Relaxed structures: Fm-3m Al(100) on Im-3m Mo(110)

8 cells of Al(100) on 9 of Mo(110), with [010] along [1-12]; the film is strained by +2.8% and −3.0% in the plane and +0.4% along its normal. The learned potential PET-MAD placed the film on the substrate, for up to three pairs of terminations. DFT then relaxed up to 6 Å on each side of the interface, with the rest of the substrate held and the rest of the film rigid, and the same atoms of each slab alone.

The interface (Al48Mo54), relaxed in r2SCAN+rVV10:
102
Lattice="0 7.713 0 -8.1809 0 0 0 0 38.4" pbc="T T F"
Mo -7.273 1.288 7.497
Mo -4.546 1.288 7.497
Mo -1.819 1.288 7.497
Mo -5.455 3.859 7.497
Mo -2.728 3.859 7.497
Mo -0.001 3.859 7.497
Mo -6.364 6.43 7.497
Mo -3.637 6.43 7.497
Mo -0.91 6.43 7.497
Mo -5.454 0 9.618
Mo -2.727 0 9.618
Mo 0 0 9.618
Mo -6.363 2.571 9.618
Mo -3.636 2.571 9.618
Mo -0.909 2.571 9.618
Mo -7.272 5.142 9.618
Mo -4.545 5.142 9.618
Mo -1.818 5.142 9.618
Mo -7.272 1.286 11.844
Mo -4.545 1.286 11.844
Mo -1.818 1.286 11.844
Mo -5.454 3.857 11.844
Mo -2.727 3.857 11.844
Mo 0 3.857 11.844
Mo -6.363 6.428 11.844
Mo -3.636 6.428 11.844
Mo -0.909 6.428 11.844
Mo -5.458 0 14.056
Mo -0.001 0 14.063
Mo -6.366 2.569 14.057
Mo -3.633 2.572 14.06
Mo -0.907 2.573 14.065
Mo -7.275 5.139 14.065
Mo -4.55 5.141 14.059
Mo -1.816 5.144 14.057
Mo -2.724 7.712 14.055
Mo -7.279 1.283 16.287
Mo -4.541 1.288 16.256
Mo -1.807 1.293 16.288
Mo -5.455 3.859 16.279
Mo -2.729 3.853 16.277
Mo -0.001 3.857 16.284
Mo -6.377 6.419 16.288
Mo -3.641 6.425 16.256
Mo -0.905 6.43 16.287
Mo -5.438 0.019 18.427
Mo -2.746 7.69 18.433
Mo -6.34 2.585 18.457
Mo -3.62 2.579 18.489
Mo -0.911 2.562 18.517
Mo -7.276 5.148 18.519
Mo -4.564 5.133 18.488
Mo -1.845 5.128 18.451
Mo -0.002 0.003 18.553
Al -1.837 0.948 20.613
Al -4.634 1.38 20.605
Al -3.574 6.335 20.618
Al -6.369 6.777 20.606
Al -7.516 1.835 20.669
Al -2.47 3.709 20.678
Al -5.7 4.017 20.685
Al -0.697 5.928 20.652
Al -8.163 0.018 22.702
Al -8.156 3.894 22.717
Al -4.062 0.037 22.889
Al -6.087 1.969 22.887
Al -4.072 3.882 22.881
Al -2.063 5.798 22.894
Al -2.015 2.02 22.95
Al -6.107 5.759 22.955
Al -6.11 0.046 24.836
Al -2.026 0.014 24.836
Al -8.169 1.944 24.81
Al -8.148 5.828 24.811
Al -4.043 1.977 24.861
Al -6.155 3.852 24.865
Al -1.984 3.918 24.867
Al -4.094 5.795 24.863
Al -8.159 0.029 26.83
Al -4.069 0.029 26.83
Al -6.114 1.958 26.83
Al -2.023 1.958 26.83
Al -8.159 3.886 26.83
Al -4.069 3.886 26.83
Al -6.114 5.814 26.83
Al -2.023 5.814 26.83
Al -6.115 0.029 28.845
Al -2.025 0.029 28.845
Al -8.161 1.958 28.845
Al -4.07 1.958 28.845
Al -6.115 3.886 28.845
Al -2.025 3.886 28.845
Al -8.161 5.814 28.845
Al -4.07 5.814 28.845
Al -8.158 0.028 30.883
Al -4.067 0.028 30.883
Al -6.113 1.956 30.883
Al -2.022 1.956 30.883
Al -8.158 3.885 30.883
Al -4.067 3.885 30.883
Al -6.113 5.813 30.883
Al -2.022 5.813 30.883

The strained slab of Fm-3m Al(100) alone (Al48), relaxed in r2SCAN+rVV10:
48
Lattice="0 7.713 0 -8.1809 0 0 0 0 24" pbc="T T F"
Al -6.118 0.031 6.941
Al -2.027 0.031 6.941
Al -8.163 1.959 6.941
Al -4.073 1.959 6.941
Al -6.118 3.887 6.941
Al -2.027 3.887 6.941
Al -8.163 5.815 6.941
Al -4.073 5.815 6.941
Al -8.163 0.031 8.987
Al -4.073 0.031 8.987
Al -6.118 1.959 8.987
Al -2.028 1.959 8.987
Al -8.163 3.887 8.987
Al -4.073 3.887 8.987
Al -6.118 5.816 8.987
Al -2.028 5.816 8.987
Al -6.118 0.031 10.982
Al -2.028 0.031 10.982
Al -8.164 1.959 10.982
Al -4.073 1.959 10.982
Al -6.118 3.887 10.982
Al -2.028 3.887 10.982
Al -8.164 5.816 10.982
Al -4.073 5.816 10.982
Al -8.164 0.031 13.011
Al -4.074 0.031 13.011
Al -6.119 1.959 13.011
Al -2.028 1.959 13.011
Al -8.164 3.888 13.011
Al -4.074 3.888 13.011
Al -6.119 5.816 13.011
Al -2.028 5.816 13.011
Al -6.12 0.031 15.025
Al -2.03 0.031 15.025
Al -8.166 1.96 15.025
Al -4.075 1.96 15.025
Al -6.12 3.888 15.025
Al -2.03 3.888 15.025
Al -8.166 5.816 15.025
Al -4.075 5.816 15.025
Al -8.163 0.03 17.064
Al -4.072 0.03 17.064
Al -6.117 1.958 17.064
Al -2.027 1.958 17.064
Al -8.163 3.887 17.064
Al -4.072 3.887 17.064
Al -6.117 5.815 17.064
Al -2.027 5.815 17.064
